Relaxed structures: P63/mmc WSe2(0001) on Fm-3m PbS(100)

9 cells of WSe2(0001) on 5 of PbS(100), with [1-100] along [001]; the film is strained by +4.0% and +0.1% in the plane and −0.6% along its normal. The learned potential PET-MAD placed the film on the substrate, for up to three pairs of terminations. DFT then relaxed up to 6 Å on each side of the interface, with the rest of the substrate held and the rest of the film rigid, and the same atoms of each slab alone.

The interface (40 Pb, 40 S, 72 Se and 36 W atoms), relaxed in r2SCAN+rVV10:
188
Lattice="4.2033 4.2033 0 -12.6099 8.4066 0 0 0 60.48" pbc="T T F"
S 0.006 0.008 6.736
Pb -2.097 2.104 6.69
S -4.197 4.211 6.736
S 0.006 4.211 6.736
Pb -6.301 6.307 6.69
Pb -2.097 6.307 6.69
S -8.401 8.414 6.736
S -4.197 8.414 6.736
Pb -10.504 10.511 6.69
Pb -6.301 10.511 6.69
S -2.097 2.099 9.467
Pb -4.201 4.201 9.511
Pb 0.003 4.201 9.511
S -6.3 6.302 9.467
S -2.097 6.302 9.467
Pb -8.404 8.404 9.511
Pb -4.201 8.404 9.511
S -10.503 10.505 9.467
S -6.3 10.505 9.467
Pb -8.404 12.607 9.511
S 0 0 12.62
Pb -2.102 2.102 12.62
Pb 2.102 2.102 12.62
S -4.203 4.203 12.62
S 0 4.203 12.62
Pb -6.305 6.305 12.62
Pb -2.102 6.305 12.62
S -8.407 8.407 12.62
S -4.203 8.407 12.62
Pb -6.305 10.508 12.62
Pb 0 0 15.592
S -2.102 2.102 15.592
S 2.102 2.102 15.592
Pb -4.203 4.203 15.592
Pb 0 4.203 15.592
S -6.305 6.305 15.592
S -2.102 6.305 15.592
Pb -8.407 8.407 15.592
Pb -4.203 8.407 15.592
S -6.305 10.508 15.592
S 0 0 18.564
Pb -2.102 2.102 18.564
Pb 2.102 2.102 18.564
S -4.203 4.203 18.564
S 0 4.203 18.564
Pb -6.305 6.305 18.564
Pb -2.102 6.305 18.564
S -8.407 8.407 18.564
S -4.203 8.407 18.564
Pb -6.305 10.508 18.564
Pb 0 0 21.537
S -2.102 2.102 21.537
S 2.102 2.102 21.537
Pb -4.203 4.203 21.537
Pb 0 4.203 21.537
S -6.305 6.305 21.537
S -2.102 6.305 21.537
Pb -8.407 8.407 21.537
Pb -4.203 8.407 21.537
S -6.305 10.508 21.537
Pb -2.102 2.1 24.629
Pb 2.099 2.097 24.625
Pb -6.306 6.302 24.628
Pb -2.105 6.302 24.626
Pb -6.307 10.507 24.629
S 0.006 0.007 24.672
S -4.199 4.208 24.673
S -0.009 4.195 24.677
S -8.412 8.402 24.677
S -4.204 8.406 24.675
S -2.117 2.09 27.407
S 2.12 2.122 27.402
S -6.301 6.309 27.405
S -2.091 6.325 27.403
S -6.316 10.505 27.406
Pb -4.225 4.176 27.468
Pb 0.015 4.208 27.467
Pb -8.404 8.404 27.469
Pb -4.209 8.388 27.469
Pb -8.432 12.575 27.468
Se -1.139 3.271 30.748
Se 2.128 4.198 30.739
Se -6.744 4.66 30.74
Se -3.483 5.603 30.742
Se -0.207 6.536 30.741
Se -9.076 7.003 30.747
Se -5.812 7.941 30.744
Se -11.417 9.334 30.743
Se -8.153 10.274 30.739
W -0.685 1.388 32.384
W -3.02 3.726 32.385
W 0.254 4.661 32.387
W -5.358 6.059 32.384
W -2.085 6.99 32.385
W -10.959 7.458 32.384
W -7.689 8.399 32.387
W -4.416 9.328 32.387
W -10.027 10.729 32.384
Se -1.141 3.268 34.027
Se 2.129 4.2 34.028
Se -6.745 4.665 34.028
Se -3.48 5.602 34.027
Se -0.207 6.537 34.028
Se -9.08 7.004 34.027
Se -5.811 7.938 34.028
Se -11.418 9.335 34.026
Se -8.149 10.274 34.028
Se -0.706 1.365 37.265
Se -3.041 3.701 37.265
Se 0.228 4.635 37.265
Se -5.376 6.036 37.265
Se -2.107 6.97 37.265
Se -10.981 7.437 37.265
Se -7.711 8.371 37.265
Se -4.442 9.305 37.265
Se -10.047 10.706 37.265
W -1.163 3.242 38.91
W 2.106 4.176 38.91
W -6.768 4.643 38.91
W -3.498 5.577 38.91
W -0.229 6.511 38.91
W -9.103 6.979 38.91
W -5.834 7.913 38.91
W -11.438 9.314 38.91
W -8.169 10.248 38.91
Se -0.706 1.366 40.554
Se -3.041 3.701 40.554
Se 0.228 4.635 40.554
Se -5.376 6.036 40.554
Se -2.107 6.97 40.554
Se -10.981 7.437 40.554
Se -7.711 8.371 40.554
Se -4.442 9.306 40.554
Se -10.047 10.707 40.554
Se -1.158 3.245 43.769
Se 2.112 4.179 43.769
Se -6.762 4.646 43.769
Se -3.493 5.58 43.769
Se -0.224 6.514 43.769
Se -9.097 6.981 43.769
Se -5.828 7.915 43.769
Se -11.432 9.316 43.769
Se -8.163 10.25 43.769
W -0.699 1.369 45.412
W -3.035 3.704 45.412
W 0.235 4.638 45.412
W -5.37 6.039 45.412
W -2.101 6.973 45.412
W -10.974 7.44 45.412
W -7.705 8.374 45.412
W -4.436 9.308 45.412
W -10.04 10.709 45.412
Se -1.157 3.244 47.056
Se 2.112 4.178 47.056
Se -6.762 4.645 47.056
Se -3.492 5.579 47.056
Se -0.223 6.513 47.056
Se -9.097 6.98 47.056
Se -5.827 7.914 47.056
Se -11.432 9.315 47.056
Se -8.163 10.249 47.056
Se -0.731 1.346 50.394
Se -3.066 3.681 50.394
Se 0.203 4.616 50.394
Se -5.401 6.017 50.394
Se -2.132 6.951 50.394
Se -11.005 7.418 50.394
Se -7.736 8.352 50.394
Se -4.467 9.286 50.394
Se -10.071 10.687 50.394
W -1.188 3.224 52.031
W 2.082 4.158 52.031
W -6.792 4.625 52.031
W -3.523 5.559 52.031
W -0.254 6.494 52.031
W -9.127 6.96 52.031
W -5.858 7.895 52.031
W -11.463 9.296 52.031
W -8.193 10.23 52.031
Se -0.728 1.347 53.672
Se -3.063 3.683 53.672
Se 0.206 4.617 53.672
Se -5.398 6.018 53.672
Se -2.129 6.952 53.672
Se -11.003 7.419 53.672
Se -7.733 8.353 53.672
Se -4.464 9.287 53.672
Se -10.069 10.688 53.672

The strained slab of P63/mmc WSe2(0001) alone (72 Se and 36 W atoms), relaxed in r2SCAN+rVV10:
108
Lattice="4.2033 4.2033 0 -12.6099 8.4066 0 0 0 38.4" pbc="T T F"
Se -1.153 3.257 7.719
Se 2.116 4.191 7.718
Se -6.758 4.658 7.718
Se -3.489 5.592 7.719
Se -0.219 6.526 7.719
Se -9.093 6.993 7.718
Se -5.824 7.928 7.718
Se -11.428 9.328 7.718
Se -8.159 10.262 7.718
W -0.695 1.379 9.36
W -3.03 3.715 9.36
W 0.239 4.649 9.36
W -5.366 6.05 9.36
W -2.097 6.984 9.36
W -10.97 7.451 9.36
W -7.701 8.385 9.36
W -4.432 9.319 9.36
W -10.036 10.72 9.36
Se -1.154 3.256 11.002
Se 2.116 4.19 11.002
Se -6.758 4.658 11.002
Se -3.489 5.592 11.002
Se -0.22 6.526 11.002
Se -9.094 6.993 11.002
Se -5.825 7.927 11.002
Se -11.428 9.328 11.002
Se -8.159 10.262 11.002
Se -0.762 1.338 14.302
Se -3.098 3.674 14.302
Se 0.172 4.608 14.302
Se -5.433 6.009 14.302
Se -2.163 6.943 14.302
Se -11.037 7.41 14.302
Se -7.768 8.344 14.302
Se -4.499 9.278 14.302
Se -10.103 10.679 14.302
W -1.22 3.215 15.946
W 2.05 4.149 15.946
W -6.824 4.616 15.946
W -3.555 5.55 15.946
W -0.286 6.484 15.946
W -9.159 6.952 15.946
W -5.89 7.886 15.946
W -11.495 9.287 15.946
W -8.225 10.221 15.946
Se -0.762 1.339 17.591
Se -3.098 3.674 17.591
Se 0.172 4.608 17.591
Se -5.433 6.009 17.591
Se -2.163 6.943 17.591
Se -11.037 7.41 17.591
Se -7.768 8.344 17.591
Se -4.499 9.278 17.591
Se -10.103 10.68 17.591
Se -1.214 3.218 20.806
Se 2.055 4.152 20.806
Se -6.819 4.619 20.806
Se -3.549 5.553 20.806
Se -0.28 6.487 20.806
Se -9.154 6.954 20.806
Se -5.885 7.888 20.806
Se -11.489 9.289 20.806
Se -8.22 10.223 20.806
W -0.756 1.341 22.449
W -3.091 3.677 22.449
W 0.178 4.611 22.449
W -5.426 6.012 22.449
W -2.157 6.946 22.449
W -11.031 7.413 22.449
W -7.762 8.347 22.449
W -4.492 9.281 22.449
W -10.097 10.682 22.449
Se -1.214 3.217 24.093
Se 2.056 4.151 24.093
Se -6.818 4.618 24.093
Se -3.549 5.552 24.093
Se -0.28 6.486 24.093
Se -9.153 6.953 24.093
Se -5.884 7.887 24.093
Se -11.488 9.288 24.093
Se -8.219 10.222 24.093
Se -0.787 1.319 27.43
Se -3.122 3.654 27.43
Se 0.147 4.588 27.43
Se -5.457 5.99 27.43
Se -2.188 6.924 27.43
Se -11.062 7.391 27.43
Se -7.793 8.325 27.43
Se -4.523 9.259 27.43
Se -10.128 10.66 27.43
W -1.244 3.197 29.068
W 2.025 4.131 29.068
W -6.849 4.598 29.068
W -3.579 5.532 29.068
W -0.31 6.466 29.068
W -9.184 6.933 29.068
W -5.915 7.868 29.068
W -11.519 9.269 29.068
W -8.25 10.203 29.068
Se -0.784 1.32 30.709
Se -3.119 3.656 30.709
Se 0.15 4.59 30.709
Se -5.455 5.991 30.709
Se -2.185 6.925 30.709
Se -11.059 7.392 30.709
Se -7.79 8.326 30.709
Se -4.521 9.26 30.709
Se -10.125 10.661 30.709
